Relaxed surfaces of NiAl4Si2Cs2 (Ccce)

Miller indices refer to the conventional cell with roughly a = 5.8 Å, b = 23.5 Å, c = 5.8 Å. A slab's termination, or an adsorbate's site, needn't be the most stable one. Unless it was free, the lattice is the bulk crystal's, which may come from another functional.

A (010) slab (8 Al, 4 Cs, 2 Ni and 4 Si atoms), relaxed in r2SCAN+rVV10:
18
Lattice="5.9883 0 0 0 5.9885 0 0 0 25.2746" pbc="T T F"
Cs 0 0 8.093
Cs 2.994 2.994 8.093
Si 2.994 0 10.227
Si 0 2.994 10.227
Al 0.956 0.956 11.517
Al 3.95 2.038 11.517
Al 2.038 3.95 11.517
Al 5.032 5.032 11.517
Ni 2.994 0 12.637
Ni 0 2.994 12.637
Al 5.032 0.956 13.757
Al 2.038 2.038 13.757
Al 3.95 3.95 13.757
Al 0.956 5.032 13.757
Si 2.994 0 15.048
Si 0 2.994 15.048
Cs 0 0 17.182
Cs 2.994 2.994 17.182

A (132) slab (40 Al, 20 Cs, 10 Ni and 20 Si atoms), relaxed in r2SCAN+rVV10:
90
Lattice="13.3903 0 0 -5.3562 12.5085 0 0 0 29.3221" pbc="T T F"
Cs -0.344 4.14 7.617
Cs 2.467 10.585 8.143
Cs 3.876 4.637 8.425
Si 7.216 3.839 8.651
Al 12.722 0.674 9.009
Al 8.601 1.6 8.986
Si 9.625 3.913 9.005
Al 3.527 0.868 9.134
Al 6.007 1.406 9.1
Ni 10.86 2.081 9.299
Si -3.917 11.973 9.255
Cs 6.731 9.555 9.462
Ni 1.525 1.541 10.421
Si -0.065 11.716 10.515
Cs -2.459 9.11 10.665
Al 10.799 0.232 10.847
Al -0.75 2.468 10.908
Al 6.984 2.994 10.944
Al 7.626 0.29 11.209
Si 1.291 3.885 11.162
Al 9.714 2.619 11.368
Al 3.442 2.705 11.442
Cs 8.155 6.099 11.394
Al -5.226 12.322 11.542
Al 3.104 0.039 11.589
Ni 5.411 1.275 11.726
Si 3.925 10.931 11.754
Cs 1.332 8.45 11.982
Si 5.453 3.531 12.802
Ni 9.408 0.654 12.92
Al 1.281 1.9 12.913
Cs -1.338 5.27 12.961
Si 8.043 10.214 12.978
Al 0.021 11.736 13.195
Al 11.633 1.67 13.261
Cs 5.164 7.818 13.258
Al 7.142 1.638 13.532
Al 5.802 11.492 13.523
Al -3.147 11.353 13.691
Al 4.029 1.522 13.821
Si 9.392 2.916 13.833
Al 2.606 11.393 13.937
Ni 0.013 0.034 14.02
Si -1.241 9.725 14.276
Cs 2.644 4.805 14.464
Cs 9.407 7.274 14.858
Si -0.098 2.353 15.046
Ni -1.352 12.044 15.302
Al 9.446 0.685 15.385
Si 2.66 9.163 15.489
Al 8.022 10.557 15.501
Al 1.808 0.726 15.631
Al 6.249 0.586 15.799
Al 4.909 10.44 15.79
Al 12.03 0.342 16.127
Cs 6.887 4.261 16.064
Al 0.419 10.409 16.061
Si 4.008 1.864 16.344
Cs -0.001 6.808 16.361
Al -2.62 10.178 16.409
Ni 2.643 11.424 16.402
Si 6.598 8.548 16.52
Cs 10.719 3.629 17.34
Si 8.126 1.148 17.568
Ni 6.64 10.804 17.596
Al -4.444 12.039 17.733
Al -1.47 12.265 17.78
Cs 3.896 5.979 17.928
Al 8.609 9.373 17.88
Al 2.337 9.46 17.954
Al 4.426 11.788 18.113
Si -2.63 8.194 18.16
Al 5.067 9.084 18.378
Al -0.589 9.61 18.414
Al 1.252 11.846 18.475
Cs 1.12 2.968 18.657
Si 12.116 0.362 18.807
Ni -2.864 10.537 18.901
Cs 5.32 2.523 19.86
Ni 1.191 9.997 20.023
Si 2.578 0.105 20.067
Al 6.044 10.673 20.222
Al 8.524 11.21 20.188
Si 2.426 8.165 20.317
Al 3.45 10.479 20.336
Al -0.671 11.404 20.313
Si 4.835 8.24 20.671
Cs 8.175 7.441 20.897
Cs 9.585 1.493 21.179
Cs -0.995 7.938 21.705

A (201) slab (40 Al, 20 Cs, 10 Ni and 20 Si atoms), relaxed in r2SCAN+rVV10 with the first 36 atoms held:
90
Lattice="13.3906 0 0 -6.6953 11.8458 0 0 0 29.2893" pbc="T T F"
Al 6.747 10.731 12.207
Ni 8.034 0 12.636
Si 8.034 2.413 12.636
Cs 1.339 4.447 12.636
Cs 8.034 7.399 12.636
Si 1.339 9.432 12.636
Al 3.588 10.731 12.584
Al -0.91 10.731 12.688
Al -4.069 10.731 13.065
Al 4.069 1.115 13.546
Al 0.91 1.115 13.923
Ni 12.051 0 13.975
Al 9.802 1.115 14.027
Si -1.339 2.413 13.975
Cs 5.356 4.447 13.975
Cs -1.339 7.399 13.975
Si 5.356 9.432 13.975
Al 6.643 1.115 14.404
Al 1.391 10.731 14.885
Ni 2.678 0 15.314
Si 2.678 2.413 15.314
Cs 9.373 4.447 15.314
Cs 2.678 7.399 15.314
Si -4.017 9.432 15.314
Al -1.768 10.731 15.262
Al 7.124 10.731 15.366
Al 3.965 10.731 15.743
Al 12.103 1.115 16.224
Al 8.944 1.115 16.601
Ni 6.695 0 16.653
Al 4.446 1.115 16.705
Si 6.695 2.413 16.653
Cs 0 4.447 16.653
Cs 6.695 7.399 16.653
Si 0 9.432 16.653
Al 1.287 1.115 17.082
Cs -3.976 9.55 7.152
Cs 2.651 4.297 7.825
Si 9.3 2.274 8.571
Al 7.245 0.779 8.697
Si 2.781 9.519 8.672
Ni 2.767 11.783 8.712
Al 2.017 0.891 8.85
Al 4.632 1.245 8.955
Al 11.509 1.275 9.008
Cs 0.016 7.361 9.53
Cs 6.761 4.459 9.586
Al -1.207 10.722 9.682
Si 0.184 2.428 9.846
Si 6.672 9.404 9.958
Al 4.547 10.681 9.985
Ni -6.643 11.841 9.973
Al 1.371 10.639 10.406
Al -4.598 10.529 10.457
Al 9.437 1.129 10.901
Cs 10.763 4.514 11.002
Ni 3.994 0.067 11.238
Si 4.018 2.458 11.205
Cs 4.024 7.346 11.197
Al 6.285 1.133 11.26
Si -2.578 9.33 11.267
Al 1.753 1.173 11.511
Al 12.092 1.163 11.738
Al -4.058 10.683 17.552
Al 6.281 10.673 17.779
Si 10.612 2.516 18.022
Al 1.749 10.713 18.03
Cs 4.01 4.499 18.092
Si 4.016 9.387 18.084
Ni 4.04 11.779 18.051
Cs -2.729 7.332 18.287
Al -1.403 10.716 18.388
Al 12.633 1.316 18.832
Al 6.663 1.207 18.884
Ni 1.286 0.005 19.317
Al 3.487 1.165 19.304
Si 1.362 2.442 19.331
Si 7.85 9.418 19.444
Al 9.241 1.124 19.607
Cs 1.273 7.387 19.704
Cs 8.018 4.485 19.759
Al -3.475 10.571 20.282
Al 3.402 10.601 20.334
Al 6.017 10.955 20.44
Ni 5.267 0.062 20.578
Si 5.253 2.327 20.617
Al 0.789 11.067 20.592
Si -1.266 9.571 20.718
Cs 5.383 7.549 21.464
Cs 12.011 2.296 22.137

A (132) slab (40 Al, 20 Cs, 10 Ni and 20 Si atoms), relaxed in r2SCAN+rVV10 with the first 34 atoms held:
90
Lattice="13.3903 0 0 -5.3562 12.5085 0 0 0 30.6496" pbc="T T F"
Al 3.965 1.348 12.919
Al -3.107 11.469 13.015
Al 5.785 11.436 13.114
Cs 5.356 7.867 13.262
Ni 0 0 13.423
Al 2.626 11.315 13.471
Cs 2.678 4.642 13.583
Si -1.339 9.793 13.916
Si 0 2.286 14.198
Cs 9.373 7.437 14.531
Al 9.425 0.764 14.643
Ni -1.339 12.078 14.691
Cs 6.695 4.212 14.851
Al 6.266 0.643 15
Al 1.768 0.609 15.098
Si 2.678 9.363 15.184
Al 8.086 10.73 15.194
Al 11.999 0.488 15.455
Si 4.017 1.856 15.466
Al 0.429 10.576 15.65
Al 4.927 10.609 15.552
Cs 0 7.007 15.799
Al -2.73 10.455 16.007
Ni 2.678 11.648 15.959
Cs 10.712 3.782 16.119
Si 6.695 8.933 16.452
Si 8.034 1.425 16.734
Cs 4.017 6.577 17.067
Ni 6.695 11.218 17.227
Al -1.287 12.412 17.179
Cs 1.339 3.352 17.387
Al -4.446 12.291 17.536
Al 4.446 12.258 17.634
Al 2.73 9.87 17.731
Cs 2.702 12.151 7.508
Si -4.008 11.795 8.846
Cs 6.71 9.368 8.92
Ni 1.417 1.354 9.703
Al -0.797 2.081 9.968
Si -0.075 11.198 9.991
Al 7.35 2.065 10.157
Al 5.498 12.443 10.243
Al 9.967 2.394 10.348
Al 3.44 2.479 10.439
Si 1.235 3.599 10.398
Cs -2.65 8.836 10.401
Cs 7.916 5.521 10.52
Al -2.213 12.348 10.533
Ni 5.371 0.905 10.913
Al 8.08 12.117 10.942
Al 2.046 11.96 10.965
Si 4.126 10.623 11.295
Cs 1.436 8.269 11.542
Si 5.504 3.192 11.644
Ni 9.337 0.516 12.11
Al 1.354 1.675 12.149
Cs -1.345 5.099 12.172
Al 11.636 1.502 12.49
Si 8.037 10.195 12.64
Al -0.089 11.517 12.571
Al 7.091 1.457 12.748
Si 9.369 2.77 12.875
Si -2.673 8.448 17.774
Al -0.396 9.762 17.901
Si 12.048 1.023 18.009
Al 1.428 12.209 18.078
Al 8.449 9.716 18.159
Cs 8.04 6.119 18.477
Al 5.341 9.544 18.5
Ni -2.642 10.702 18.539
Si 1.191 8.026 19.006
Cs 5.259 2.95 19.107
Si 2.57 0.595 19.355
Ni 1.324 10.314 19.737
Al 6.649 11.609 19.708
Al -0.707 11.766 19.684
Cs -1.221 5.697 20.13
Al 3.552 11.378 20.117
Cs 9.345 2.383 20.248
Al 3.255 8.739 20.21
Si 5.46 7.619 20.252
Al -3.272 8.824 20.302
Al -4.159 11.284 20.406
Al -0.655 9.153 20.493
Si 6.77 0.02 20.658
Al 7.492 9.137 20.682
Ni 5.278 9.865 20.946
Cs -0.014 1.85 21.729
Si 5.347 11.931 21.803
Cs -1.363 11.576 23.141

A (111) slab (24 Al, 12 Cs, 6 Ni and 12 Si atoms), relaxed in r2SCAN+rVV10:
54
Lattice="8.4688 0 0 2.1171 12.0336 0 0 0 28.4928" pbc="T T F"
Cs 1.662 0.046 6.9
Cs 6.459 5.599 7.979
Al 4.034 2.66 8.088
Al 6.473 2.159 8.871
Si 6.252 10.588 9.611
Al 8.469 11.617 9.584
Si 2.203 10.559 9.682
Al 2.152 2.293 9.995
Ni 4.292 0.899 10.094
Ni 8.366 0.921 10.11
Si 8.313 3.248 10.468
Si 4.524 3.28 10.541
Al 4.221 11.739 10.609
Cs 4.211 8.073 11.037
Cs 8.49 8.069 11.026
Al 6.346 1.672 11.452
Al 7.016 11.309 11.959
Al 9.934 11.291 12.002
Al 0.7 1.602 12.383
Al 3.493 1.582 12.369
Cs 2.141 4.897 12.798
Cs 6.379 4.83 13.081
Al 4.218 11.112 13.211
Si 2.223 9.59 13.794
Si 6.251 9.61 13.754
Al 6.349 1.31 14.019
Ni 6.301 12.015 14.235
Ni 0.051 0.019 14.257
Al 8.471 10.723 14.474
Si 4.128 2.444 14.698
Si 8.57 2.424 14.739
Al 2.134 0.921 15.282
Cs 8.441 7.203 15.412
Cs 4.21 7.136 15.695
Al 5.652 10.432 16.11
Al 2.858 10.452 16.123
Al 4.886 0.742 16.491
Al 7.805 0.724 16.533
Al 8.474 10.362 17.041
Cs 2.14 3.961 17.456
Cs 6.33 3.964 17.467
Al 2.131 0.295 17.884
Si 1.828 8.753 17.952
Si 6.508 8.786 18.024
Ni 2.059 11.135 18.399
Ni 6.454 11.113 18.383
Al 4.2 9.74 18.497
Si 4.149 1.475 18.811
Al 6.352 0.417 18.908
Si 8.568 1.446 18.881
Al 8.347 9.875 19.622
Al 2.317 9.373 20.405
Cs 8.361 6.434 20.513
Cs 4.689 11.988 21.593

A (111) slab (40 Al, 20 Cs, 10 Ni and 20 Si atoms), relaxed in r2SCAN+rVV10:
90
Lattice="8.4688 0 0 2.1171 12.0336 0 0 0 36.8295" pbc="T T F"
Cs 3.86 11.998 6.929
Cs 6.487 5.57 7.971
Al 4.028 2.674 8.095
Al 6.473 2.107 8.845
Si 6.239 10.562 9.626
Al 8.46 11.586 9.606
Si 2.206 10.538 9.719
Al 2.136 2.256 9.987
Ni 4.287 0.892 10.09
Ni 8.373 0.885 10.096
Si 8.3 3.219 10.459
Si 4.505 3.262 10.552
Al 4.227 11.712 10.647
Cs 8.484 8.068 11.043
Cs 4.222 8.072 11.112
Al 6.341 1.659 11.429
Al 7.011 11.312 11.965
Al 9.887 11.303 12.021
Al 0.675 1.596 12.388
Al 3.475 1.573 12.369
Cs 2.113 4.886 12.764
Cs 6.417 4.842 13.039
Al 4.218 11.093 13.276
Si 2.137 9.643 13.828
Si 6.335 9.667 13.819
Al 6.359 1.319 13.978
Ni 4.205 0.021 14.248
Ni 0.019 0.033 14.261
Si 4.156 2.434 14.702
Si 8.55 2.432 14.756
Al 8.473 10.806 14.757
Al 2.117 0.95 15.247
Cs 4.228 7.292 15.502
Cs 8.489 7.295 15.509
Al 2.864 10.567 16.139
Al 5.583 10.571 16.132
Al 4.975 0.746 16.528
Al 7.702 0.737 16.539
Cs 6.348 4.018 17.118
Cs 2.123 4.023 17.179
Al 8.473 10.34 17.442
Al 2.12 0.494 17.907
Si 2.103 8.909 17.98
Si 6.366 8.915 17.96
Ni 2.107 11.296 18.42
Ni 6.362 11.281 18.41
Si 4.249 1.635 18.85
Si 8.454 1.629 18.87
Al 4.232 10.049 18.922
Al 6.348 0.204 19.388
Cs 4.229 6.521 19.651
Cs 8.473 6.526 19.711
Al 7.119 9.806 20.291
Al 9.846 9.797 20.301
Al 2.886 12.006 20.697
Al 5.605 12.011 20.69
Cs 6.331 3.248 21.321
Cs 2.124 3.251 21.327
Al 4.235 9.593 21.583
Si 2.196 8.109 22.128
Si 6.271 8.111 22.074
Al 8.465 11.771 22.073
Ni 2.147 10.522 22.582
Ni 6.333 10.511 22.569
Al 8.461 9.225 22.851
Si 4.215 0.9 23.001
Si 8.486 0.876 23.011
Al 4.251 11.484 23.554
Cs 8.404 5.702 23.791
Cs 4.239 5.658 24.065
Al 5.677 8.947 24.442
Al 2.877 8.97 24.461
Al 7.051 11.274 24.809
Al 9.927 11.265 24.865
Al 8.48 8.884 25.401
Cs 2.13 2.472 25.718
Cs 6.337 2.475 25.787
Al 4.242 10.865 26.183
Si 1.847 7.282 26.278
Si 6.52 7.325 26.37
Ni 2.065 9.651 26.739
Ni 6.448 9.659 26.734
Al 4.216 8.287 26.842
Si 4.146 0.006 27.111
Al 8.478 10.991 27.223
Si 2.23 12.015 27.204
Al 8.348 8.437 27.985
Al 2.324 7.869 28.734
Cs 8.334 4.974 28.859
Cs 4.609 10.579 29.901

A (112) slab (40 Al, 20 Cs, 10 Ni and 20 Si atoms), relaxed in r2SCAN+rVV10 with the first 36 atoms held:
90
Lattice="13.3903 0 0 2.678 11.9213 0 0 0 29.4585" pbc="T T F"
Cs 5.356 7.653 12.234
Al 1.391 1.307 12.432
Si 12.051 9.674 12.462
Ni 9.373 0.15 12.733
Al 11.622 1.264 12.807
Al 7.124 1.253 12.91
Si 9.373 2.549 13.004
Cs 2.678 4.57 13.233
Al 3.965 1.21 13.285
Al 8.086 10.861 13.512
Cs 9.373 7.502 13.564
Si 2.678 9.523 13.793
Al 4.927 10.819 13.887
Al 13.819 10.807 13.99
Ni 0 0 14.064
Si 13.39 2.398 14.335
Al 10.66 10.765 14.365
Cs 6.695 4.419 14.563
Cs 13.39 7.352 14.895
Al 9.425 1.006 15.093
Si 6.695 9.373 15.123
Ni 6.695 11.771 15.395
Al 6.266 0.963 15.468
Al 1.768 0.952 15.571
Si 4.017 2.248 15.666
Al 11.999 0.909 15.946
Cs 10.712 4.269 15.894
Cs 4.017 7.201 16.226
Al 2.73 10.561 16.173
Si 10.712 9.222 16.454
Al 12.961 10.518 16.548
Al 8.463 10.507 16.651
Ni 10.712 11.62 16.725
Si 8.034 2.097 16.996
Al 5.304 10.464 17.026
Cs 1.339 4.118 17.225
Cs 6.489 8.446 7.465
Cs 4.025 3.105 7.558
Si 13.326 10.324 8.408
Al 11.26 11.769 8.726
Ni 10.796 0.699 8.854
Al 8.657 11.252 8.934
Al 6.056 11.68 8.896
Al 15.527 11.268 8.975
Si 10.805 2.949 9.098
Cs 10.822 8.014 9.135
Si 4.198 10.042 9.701
Al 6.821 1.618 9.918
Ni 1.388 0.5 10.091
Al 12.579 1.642 10.244
Cs 8.058 4.968 10.323
Si 1.314 2.912 10.36
Cs 14.899 7.71 10.381
Al 9.391 1.602 10.66
Al 3.433 1.743 10.737
Al 13.45 11.14 10.873
Si 8.042 9.797 11.034
Al 10.304 11.107 11.234
Ni 5.329 0.252 11.327
Al 5.776 11.052 11.489
Si 5.462 2.813 11.669
Al 2.708 11.024 11.707
Cs 12.071 4.797 11.849
Cs 8.014 6.974 17.61
Al 3.987 0.747 17.752
Si 14.624 8.958 17.79
Al 0.919 0.719 17.97
Ni 14.757 11.518 18.131
Al 9.782 0.664 18.225
Si 12.043 1.974 18.424
Al 6.636 0.631 18.586
Al 3.263 10.028 18.722
Al 10.695 10.169 18.799
Cs 5.187 4.061 19.077
Cs 12.027 6.803 19.136
Si 5.381 8.859 19.099
Al 7.507 10.128 19.214
Ni 5.307 11.271 19.367
Al 13.265 10.153 19.54
Si 2.497 1.729 19.757
Cs 9.264 3.757 20.323
Si 9.281 8.822 20.36
Al 4.559 0.503 20.483
Al 11.428 0.519 20.525
Al 0.639 0.091 20.562
Ni 9.289 11.072 20.605
Al 8.825 0.002 20.732
Si 6.759 1.446 21.05
Cs 2.67 8.666 21.9
Cs 13.597 3.325 21.994

A (001) slab (16 Al, 8 Cs, 4 Ni and 8 Si atoms), relaxed in r2SCAN+rVV10:
36
Lattice="5.9883 0 0 -2.9941 11.8458 0 0 0 27.2816" pbc="T T F"
Cs 3.183 4.109 8.09
Cs -0.189 7.737 8.09
Al 1.981 0.761 8.42
Al 1.013 11.084 8.42
Si 0.186 2.329 9.115
Si 2.809 9.516 9.115
Ni 0 0 9.379
Al 4.104 1.244 10.275
Al -1.11 10.602 10.275
Al 1.039 1.204 11.258
Al 1.955 10.642 11.258
Cs 0.012 4.533 11.99
Cs 2.982 7.313 11.99
Ni 2.994 0 12.212
Si 3.057 2.507 12.164
Si -0.063 9.339 12.164
Al 5.044 1.135 13.099
Al -2.05 10.711 13.099
Al 2.05 1.135 14.182
Al 0.944 10.711 14.182
Ni 0 0 15.07
Si 0.063 2.507 15.118
Si 2.931 9.339 15.118
Cs 3.006 4.533 15.292
Cs -0.012 7.313 15.292
Al 4.034 1.204 16.023
Al -1.039 10.642 16.023
Al 1.11 1.244 17.006
Al 1.884 10.602 17.006
Ni 2.994 0 17.902
Si 3.18 2.329 18.166
Si -0.186 9.516 18.166
Al 4.975 0.761 18.861
Al -1.981 11.084 18.861
Cs 0.189 4.109 19.191
Cs 2.805 7.737 19.191

A (110) slab (24 Al, 12 Cs, 6 Ni and 12 Si atoms), relaxed in r2SCAN+rVV10:
54
Lattice="5.9885 0 0 0 12.2184 0 0 0 33.301" pbc="T T F"
Cs 0.119 10.243 7.319
Cs 4.628 4.539 7.933
Al 1.44 1.691 8.192
Si 2.994 11.892 8.684
Al 5.037 1.005 8.786
Ni 3.146 1.817 9.984
Si 1.608 3.537 9.954
Al 1.132 0.039 10.367
Cs 2.877 8.595 10.529
Al 5.428 2.393 10.962
Al 3.948 12.122 11.268
Si 5.863 10.43 11.614
Al 2.059 1.832 12.118
Ni 0.021 0.501 12.527
Cs 3.174 4.927 12.814
Al 1.995 11.293 12.963
Si 0.096 2.813 13.398
Cs 0.052 7.442 13.58
Al 4.023 1.283 13.831
Al 5.034 10.963 14.001
Si 2.981 9.393 14.361
Al 0.968 0.815 14.802
Ni 2.998 11.664 15.256
Al 0.969 10.246 15.757
Si 3.009 1.728 16.139
Cs 2.996 6.33 16.482
Al 5.011 0.147 16.581
Al 3.972 9.87 16.72
Cs 5.986 3.687 16.819
Si 5.974 8.289 17.162
Al 2.025 11.99 17.544
Ni 5.985 10.572 18.045
Al 2.026 9.202 18.499
Si 0.013 0.624 18.94
Al 3.949 11.273 19.3
Al 4.959 8.734 19.47
Cs 2.942 2.575 19.721
Si 2.898 7.205 19.903
Al 0.999 10.943 20.338
Cs 5.808 5.09 20.487
Ni 2.973 9.516 20.774
Al 0.935 8.185 21.183
Si 3.12 11.806 21.687
Al 5.035 10.114 22.033
Al 3.554 7.624 22.339
Cs 0.118 1.422 22.772
Al 1.863 9.979 22.934
Si 1.387 6.48 23.347
Ni 5.837 8.2 23.317
Al 3.946 9.013 24.515
Si 0 10.344 24.617
Al 1.554 8.326 25.109
Cs 4.355 5.479 25.368
Cs 2.875 11.993 25.982

A (110) slab (32 Al, 16 Cs, 8 Ni and 16 Si atoms), relaxed in r2SCAN+rVV10:
72
Lattice="5.9885 0 0 0 12.2184 0 0 0 39.1067" pbc="T T F"
Cs 0.137 9.769 7.365
Cs 4.654 4.142 7.734
Al 1.456 1.277 8.079
Si 3.009 11.482 8.648
Al 5.053 0.599 8.682
Ni 3.164 1.464 9.839
Si 1.642 3.198 9.774
Al 1.144 11.919 10.315
Cs 2.888 8.298 10.657
Al 5.435 2.096 10.779
Al 3.961 11.828 11.211
Si 5.877 10.163 11.681
Al 2.074 1.593 11.963
Ni 0.036 0.275 12.443
Cs 3.145 4.712 12.743
Al 2.024 11.105 12.959
Si 0.1 2.632 13.168
Al 4.036 1.125 13.695
Cs 0.032 7.319 13.87
Al 5.049 10.835 14.038
Si 2.99 9.315 14.527
Al 0.97 0.726 14.687
Ni 3.002 11.622 15.239
Si 2.995 1.748 15.942
Al 0.967 10.257 15.86
Al 5.004 0.22 16.515
Cs 5.97 3.717 16.453
Cs 2.972 6.497 16.824
Al 3.944 9.978 16.882
Si 5.961 8.461 17.441
Al 2.029 12.128 17.508
Ni 5.984 10.786 18.119
Al 2.026 9.453 18.715
Si 0.015 0.9 18.813
Cs 3.001 2.853 19.301
Al 3.955 11.609 19.337
Cs 5.981 5.697 19.806
Al 5.028 9.159 19.769
Si 2.979 7.649 20.294
Al 0.968 11.315 20.391
Ni 2.999 9.982 20.987
Al 0.965 8.64 21.599
Si 3.021 0.088 21.665
Al 5.039 10.79 22.225
Cs 0.022 2.052 22.282
Al 3.979 8.33 22.592
Cs 3.013 4.833 22.653
Si 0 6.802 23.165
Al 2.027 10.512 23.247
Ni 5.98 9.146 23.868
Al 2.024 7.824 24.42
Si 0.005 11.453 24.579
Al 3.934 9.934 25.068
Cs 2.962 1.23 25.237
Al 4.947 7.425 25.412
Si 2.894 5.918 25.939
Al 0.97 9.663 26.148
Cs 5.837 3.838 26.364
Ni 2.959 8.275 26.663
Al 0.92 6.957 27.144
Si 3.106 10.605 27.426
Al 5.021 8.94 27.896
Al 3.548 6.454 28.327
Cs 0.107 0.252 28.45
Al 1.85 8.849 28.792
Si 1.352 5.352 29.333
Ni 5.819 7.086 29.267
Al 3.93 7.95 30.425
Si 5.974 9.286 30.459
Al 1.539 7.273 31.028
Cs 4.328 4.408 31.373
Cs 2.858 10.999 31.742

A (021) slab (24 Al, 12 Cs, 6 Ni and 12 Si atoms), relaxed in r2SCAN+rVV10 with the first 26 atoms held:
54
Lattice="5.9883 0 0 -2.9941 13.2735 0 0 0 33.7538" pbc="T T F"
Al 0.959 12 13.222
Cs 0 2.618 13.534
Si 2.994 8.418 13.957
Al -0.959 10.009 14.228
Al -2.035 12.485 14.181
Si 2.994 0.803 14.452
Cs 0 6.603 14.875
Al 2.035 10.495 15.188
Ni 0 11.923 15.541
Al 5.029 0.077 15.894
Cs 2.994 3.969 16.207
Si 0 9.769 16.63
Al 2.035 0.562 16.854
Al -2.035 11.36 16.9
Si 0 2.154 17.124
Cs 2.994 7.954 17.547
Al 0.959 11.845 17.86
Ni 0 0 18.213
Al 3.954 1.428 18.566
Cs 0 5.32 18.879
Si 2.994 11.12 19.302
Al 0.959 1.913 19.526
Al -0.959 12.711 19.572
Si 2.994 3.505 19.796
Cs 0 9.305 20.219
Al 2.035 13.196 20.532
Cs 1.541 9.883 6.883
Si -1.478 10.544 9.003
Al -1.513 7.958 9.141
Cs 3.084 0.651 9.766
Al 2.073 8.134 10.052
Ni 0.125 9.495 10.261
Al 2.307 10.72 10.5
Si 0.053 7.114 11.037
Cs 3.108 5.109 11.464
Al -0.961 11.202 11.588
Al -1.836 8.701 11.735
Si 3.02 12.774 11.78
Al 0.974 9.222 12.533
Ni 3.016 10.588 12.908
Ni 2.972 1.334 20.846
Al 5.014 2.701 21.221
Al 1.836 3.221 22.019
Si -0.026 12.422 21.974
Al 0.961 0.72 22.166
Cs 2.881 6.813 22.289
Si -0.053 4.808 22.717
Al 3.681 1.202 23.254
Ni -0.125 2.428 23.493
Al 3.915 3.788 23.702
Cs 2.904 11.271 23.988
Al 1.513 3.964 24.613
Si 1.478 1.379 24.751
Cs 4.447 2.04 26.871

A (021) slab (32 Al, 16 Cs, 8 Ni and 16 Si atoms), relaxed in r2SCAN+rVV10 with the first 26 atoms held:
72
Lattice="5.9883 0 0 -2.9941 13.2735 0 0 0 39.0982" pbc="T T F"
Al 5.029 0.077 15.894
Cs 2.994 3.969 16.207
Si 0 9.769 16.63
Al 2.035 0.562 16.854
Al -2.035 11.36 16.9
Si 0 2.154 17.124
Cs 2.994 7.954 17.547
Al 0.959 11.845 17.86
Ni 0 0 18.213
Al 3.954 1.428 18.566
Cs 0 5.32 18.879
Si 2.994 11.12 19.302
Al 0.959 1.913 19.526
Al -0.959 12.711 19.572
Si 2.994 3.505 19.796
Cs 0 9.305 20.219
Al 2.035 13.196 20.532
Ni 2.994 1.351 20.885
Al 5.029 2.779 21.238
Cs 2.994 6.671 21.551
Si 0 12.471 21.974
Al 0.959 0.789 22.245
Al 2.035 3.264 22.198
Si 0 4.856 22.469
Cs 2.994 10.655 22.892
Al 3.954 1.274 23.204
Cs 1.624 9.786 6.923
Si -1.392 10.516 9.011
Al -1.511 7.947 9.205
Cs 3.141 0.53 9.713
Al 2.085 8.058 10.13
Ni 0.16 9.442 10.307
Al 2.4 10.629 10.509
Si 0.045 7.058 11.07
Cs 3.122 5.013 11.387
Al -0.91 11.138 11.645
Al -1.816 8.626 11.847
Si 3.086 12.72 11.76
Al 0.983 9.211 12.578
Ni 3.039 10.549 12.939
Al 1.032 12.068 13.206
Cs 0 2.599 13.364
Si 2.914 8.345 14.05
Al -2.024 12.476 14.194
Al -0.971 9.964 14.274
Si 2.999 0.808 14.44
Cs -0.042 6.496 14.756
Al 2.044 10.501 15.204
Ni 0.011 11.919 15.54
Ni -0.011 2.705 23.558
Al 3.945 4.123 23.894
Cs 0.042 8.129 24.342
Si -0.005 0.543 24.658
Al 0.971 4.66 24.824
Al 2.024 2.148 24.904
Si 3.075 6.279 25.049
Cs 0 12.026 25.734
Al 4.956 2.557 25.892
Ni 2.949 4.075 26.159
Al -0.983 5.413 26.52
Si 2.902 1.904 27.338
Al 1.816 5.998 27.251
Al 0.91 3.487 27.454
Cs 2.867 9.611 27.711
Si -0.045 7.566 28.028
Al 3.589 3.995 28.589
Ni -0.16 5.183 28.791
Al 3.904 6.566 28.968
Cs -0.147 0.821 29.385
Al 1.511 6.677 29.893
Si 1.392 4.109 30.088
Cs 4.364 4.839 32.175

A (041) slab (24 Al, 12 Cs, 6 Ni and 12 Si atoms), relaxed in r2SCAN+rVV10 with the first 30 atoms held:
54
Lattice="5.9883 0 0 -2.9941 16.8455 0 0 0 33.2317" pbc="T T F"
Al 0.959 9.796 13.339
Ni 2.994 8.33 13.458
Al 0.959 6.864 13.576
Si 0 12.156 13.847
Al 3.954 10.561 14.096
Cs 2.994 3.074 14.514
Cs 0 15.715 14.507
Al -0.959 8.228 14.925
Si 2.994 6.633 15.173
Al 2.035 11.925 15.445
Ni 0 10.459 15.563
Al 2.035 8.993 15.681
Si 2.994 14.285 15.953
Al -0.959 12.69 16.201
Cs 0 0.998 16.612
Cs 0 5.203 16.619
Al 3.954 10.357 17.031
Si 0 8.762 17.279
Al 0.959 14.054 17.551
Ni 2.994 12.588 17.669
Al 0.959 11.121 17.787
Si 0 16.414 18.058
Al -2.035 14.819 18.307
Cs 2.994 3.127 18.718
Cs 2.994 7.332 18.725
Al -0.959 12.486 19.136
Si 2.994 10.891 19.385
Al 2.035 16.183 19.656
Ni 0 14.717 19.774
Al 2.035 13.25 19.892
Cs 2.984 6.365 8.157
Si -0.062 7.696 9.646
Cs 0.108 11.248 9.916
Al 4.502 4.369 10.977
Ni 0.024 6.231 11.345
Al 1.718 8.04 11.311
Al 2.04 5.067 11.62
Si 3.087 10.084 11.718
Al -0.968 8.462 11.943
Cs 2.997 13.651 12.313
Si 0.053 4.4 13.047
Al 4.148 6.168 12.99
Al 1.841 0.033 20.242
Si -0.053 1.801 20.184
Cs -0.003 9.395 20.919
Al -2.026 14.585 21.289
Si -0.093 12.963 21.514
Al 3.948 1.134 21.611
Al 1.276 15.007 21.921
Ni 2.97 16.815 21.886
Al 1.486 1.832 22.255
Cs 2.887 11.799 23.315
Si 3.057 15.351 23.586
Cs 0.011 16.682 25.075
